Relaxed structures from a DFT study of ZrCp(NMe2)3 adsorbed on fluorinated monoclinic HfO2(001), with 7.6 bridging F per nm²

They can include metastable forms and reference structures, such as a clean host or a free molecule. Learned potentials proposed many of the starting structures, and made any amorphous part.

A slab (C11F16H23Hf32N3O56Zr), relaxed in r2SCAN+rVV10 with the first 28 atoms held:
142
Lattice="10.179 0 0 0 10.3684 0 0 0 34" pbc="T T F"
F 4.031 1.17 5
F 9.121 1.17 5
F 4.032 6.354 5
F 9.121 6.354 5
O 4.256 3.743 5.235
O 9.346 3.743 5.235
O 4.256 8.927 5.235
O 9.346 8.927 5.235
F 1.398 0.967 5.609
F 6.487 0.967 5.609
F 1.398 6.151 5.609
F 6.488 6.151 5.609
Hf 3.034 4.912 6.149
Hf 8.123 4.912 6.149
Hf 3.034 10.096 6.149
Hf 8.123 10.096 6.149
Hf 0.001 2.387 6.374
Hf 5.09 2.387 6.374
Hf 0.001 7.572 6.374
Hf 5.09 7.572 6.374
O 1.676 3.53 6.748
O 6.765 3.53 6.748
O 1.676 8.714 6.748
O 6.765 8.714 6.748
O 3.606 1.24 7.465
O 8.695 1.24 7.466
O 3.606 6.424 7.466
O 8.695 6.424 7.465
O 4.038 3.888 7.762
O 9.129 3.888 7.762
O 4.038 9.075 7.779
O 9.129 9.073 7.775
O 0.854 1.596 8.268
O 5.936 1.605 8.277
O 0.851 6.786 8.262
O 5.939 6.79 8.264
Hf 2.465 2.769 8.659
Hf 7.555 2.771 8.658
Hf 2.457 7.962 8.67
Hf 7.542 7.969 8.669
Hf 4.722 0.22 9.131
Hf 9.812 0.218 9.121
Hf 4.701 5.41 9.102
Hf 9.789 5.413 9.103
O 1.262 4.213 9.435
O 6.356 4.218 9.434
O 1.289 9.411 9.463
O 6.38 9.425 9.453
O 3.137 6.509 10.044
O 8.223 6.513 10.049
O 3.135 1.321 10.08
O 8.236 1.319 10.056
O 3.606 3.835 10.321
O 8.695 3.837 10.324
O 3.628 9.036 10.369
O 8.72 9.038 10.357
O 0.387 6.131 10.939
O 5.477 6.125 10.939
O 0.391 0.927 10.98
O 5.469 0.923 10.996
Hf 2.038 4.937 11.257
Hf 7.131 4.938 11.262
Hf 2.073 10.137 11.327
Hf 7.175 10.146 11.333
Hf 4.258 2.385 11.735
Hf 9.339 2.371 11.725
Hf 4.325 7.596 11.728
Hf 9.389 7.601 11.723
O 0.798 3.546 12.114
O 5.872 3.565 12.106
O 0.885 8.694 12.095
O 5.995 8.682 12.073
O 7.75 1.327 12.636
O 2.74 6.461 12.604
O 7.817 6.469 12.617
O 2.659 1.309 12.704
O 3.133 3.933 12.872
O 8.228 3.938 12.881
O 3.208 9.138 12.996
O 8.316 9.147 12.987
O 0.006 6.796 13.613
O 5.103 6.814 13.635
O 4.962 1.715 13.702
O 10.076 1.687 13.665
Hf 1.62 2.73 13.939
Hf 1.701 7.88 13.94
Hf 6.729 2.746 13.959
Hf 6.825 7.934 13.969
Hf 3.763 5.408 14.191
Hf 8.816 5.429 14.205
Hf 3.764 0.273 14.45
Hf 8.874 0.292 14.538
F 5.431 9.372 14.576
F 0.329 4.281 14.702
F 0.323 9.247 14.735
F 5.381 4.224 14.775
O 2.542 6.536 15.149
O 7.395 1.371 15.166
O 7.624 6.581 15.171
O 2.162 1.263 15.276
F 2.781 3.863 15.306
F 7.808 3.963 15.33
F 2.651 9.08 15.44
F 7.807 9.095 15.45
H 0.489 2.666 16.288
H 8.912 2.708 16.444
N 4.189 0.382 16.636
H 4.107 2.503 16.556
N 9.753 0.766 16.65
H 5.737 1.825 16.692
C 9.819 2.234 16.808
H 1.153 7.274 16.754
H 4.93 8.775 16.864
H 6.155 10.031 16.91
C 4.697 1.713 17.011
Zr 1.834 0.13 17.224
H 2.215 3.124 17.155
C 5.136 9.786 17.21
H 7.851 1.102 17.517
H 8.323 9.782 17.502
C 8.697 0.422 17.64
C 1.337 7.931 17.586
H 3.534 7.819 17.759
H 9.934 2.493 17.864
H 4.669 1.844 18.1
C 2.605 8.215 18.127
C 2.223 3.015 18.23
H 9.494 8.538 18.205
H 5.089 9.797 18.307
C 0.376 8.601 18.354
H 3.17 3.431 18.596
H 1.419 3.641 18.642
H 9.072 0.537 18.663
N 2.063 1.627 18.662
C 2.43 9.073 19.231
C 1.04 9.318 19.368
H 3.22 9.461 19.855
C 2.193 1.671 20.111
H 0.559 9.927 20.115
H 3.152 2.13 20.394
H 1.405 2.303 20.547
H 2.142 0.7 20.584

A slab (C11F16H23Hf32N3O56Zr), relaxed in r2SCAN+rVV10 with the first 28 atoms held:
142
Lattice="10.179 0 0 0 10.3684 0 0 0 34" pbc="T T F"
F 4.031 1.17 5
F 9.121 1.17 5
F 4.032 6.354 5
F 9.121 6.354 5
O 4.256 3.743 5.235
O 9.346 3.743 5.235
O 4.256 8.927 5.235
O 9.346 8.927 5.235
F 1.398 0.967 5.609
F 6.487 0.967 5.609
F 1.398 6.151 5.609
F 6.488 6.151 5.609
Hf 3.034 4.912 6.149
Hf 8.123 4.912 6.149
Hf 3.034 10.096 6.149
Hf 8.123 10.096 6.149
Hf 0.001 2.387 6.374
Hf 5.09 2.387 6.374
Hf 0.001 7.572 6.374
Hf 5.09 7.572 6.374
O 1.676 3.53 6.748
O 6.765 3.53 6.748
O 1.676 8.714 6.748
O 6.765 8.714 6.748
O 3.606 1.24 7.465
O 8.695 1.24 7.466
O 3.606 6.424 7.466
O 8.695 6.424 7.465
O 4.042 3.888 7.76
O 9.126 3.888 7.764
O 4.043 9.076 7.771
O 9.13 9.077 7.772
O 0.84 1.621 8.286
O 5.935 1.605 8.276
O 0.839 6.804 8.286
O 5.939 6.788 8.266
Hf 2.473 2.766 8.661
Hf 7.553 2.769 8.659
Hf 2.458 7.969 8.667
Hf 7.546 7.966 8.666
Hf 4.719 0.219 9.128
Hf 9.812 0.218 9.12
Hf 4.705 5.405 9.101
Hf 9.788 5.403 9.107
O 1.282 4.228 9.417
O 6.358 4.215 9.438
O 6.384 9.427 9.445
O 1.318 9.462 9.416
O 3.135 6.505 10.046
O 3.133 1.315 10.085
O 8.23 1.32 10.062
O 8.224 6.513 10.05
O 3.62 3.82 10.322
O 8.692 3.831 10.328
O 3.638 9.03 10.346
O 8.724 9.033 10.346
O 5.475 6.117 10.941
O 0.363 0.884 11.019
O 5.471 0.921 10.995
O 0.351 6.057 10.972
Hf 2.051 4.933 11.245
Hf 7.128 4.929 11.272
Hf 2.072 10.128 11.316
Hf 7.176 10.146 11.318
Hf 9.336 2.376 11.734
Hf 4.317 7.595 11.709
Hf 9.399 7.591 11.706
Hf 4.27 2.377 11.756
O 0.976 8.547 11.932
O 0.82 3.52 12.078
O 5.885 3.55 12.124
O 5.993 8.682 12.06
O 2.749 6.452 12.607
O 7.809 6.463 12.62
O 2.667 1.306 12.714
O 7.747 1.304 12.655
O 3.139 3.944 12.867
O 8.232 3.94 12.897
O 3.213 9.139 12.959
O 8.329 9.142 12.968
O 5.094 6.819 13.622
O 4.985 1.691 13.745
O 10.036 1.781 13.692
O 10.155 6.879 13.658
Hf 1.601 2.792 13.937
Hf 1.74 7.866 13.907
Hf 6.785 7.942 13.946
Hf 6.765 2.731 13.998
Hf 3.773 5.405 14.2
Hf 8.804 5.456 14.215
F 0.559 9.571 14.214
Hf 3.687 0.269 14.435
Hf 8.913 0.257 14.464
F 5.345 9.357 14.586
F 0.367 4.338 14.681
F 5.435 4.248 14.772
O 2.098 1.3 15.214
O 7.564 1.437 15.22
O 2.533 6.518 15.153
O 7.615 6.62 15.171
F 2.857 3.848 15.295
F 7.879 3.979 15.364
F 2.65 9.057 15.434
F 7.673 9.17 15.379
H 9.678 8.289 15.857
H 4.233 2.638 16.449
H 5.781 1.772 16.587
N 4.058 0.534 16.667
C 10.088 8.82 16.719
N 9.891 10.306 16.653
H 9.489 2.812 16.758
H 0.962 8.545 16.812
H 5.869 9.829 16.782
C 4.743 1.81 16.94
H 4.419 8.853 17.034
H 10.055 4.43 17.116
C 4.877 9.822 17.235
H 7.837 10.24 17.237
Zr 1.771 0.944 17.294
H 2.145 4.864 17.436
N 1.305 2.943 17.467
C 10.105 3.386 17.451
C 8.784 0.268 17.597
H 9.559 8.402 17.576
H 8.663 1.342 17.697
H 4.795 2.025 18.016
C 2.135 3.966 18.067
H 3.166 3.634 18.187
H 5.013 9.926 18.314
H 9.639 3.351 18.452
H 8.961 10.211 18.584
H 3.01 8.792 18.856
H 1.757 4.259 19.061
H 0.384 8.998 19.224
C 2.482 9.681 19.163
C 1.096 9.794 19.358
C 3.056 0.569 19.497
H 4.105 0.81 19.509
C 0.807 0.738 19.793
C 2.023 1.431 19.902
H 10.01 1.141 20.014
H 2.142 2.455 20.216
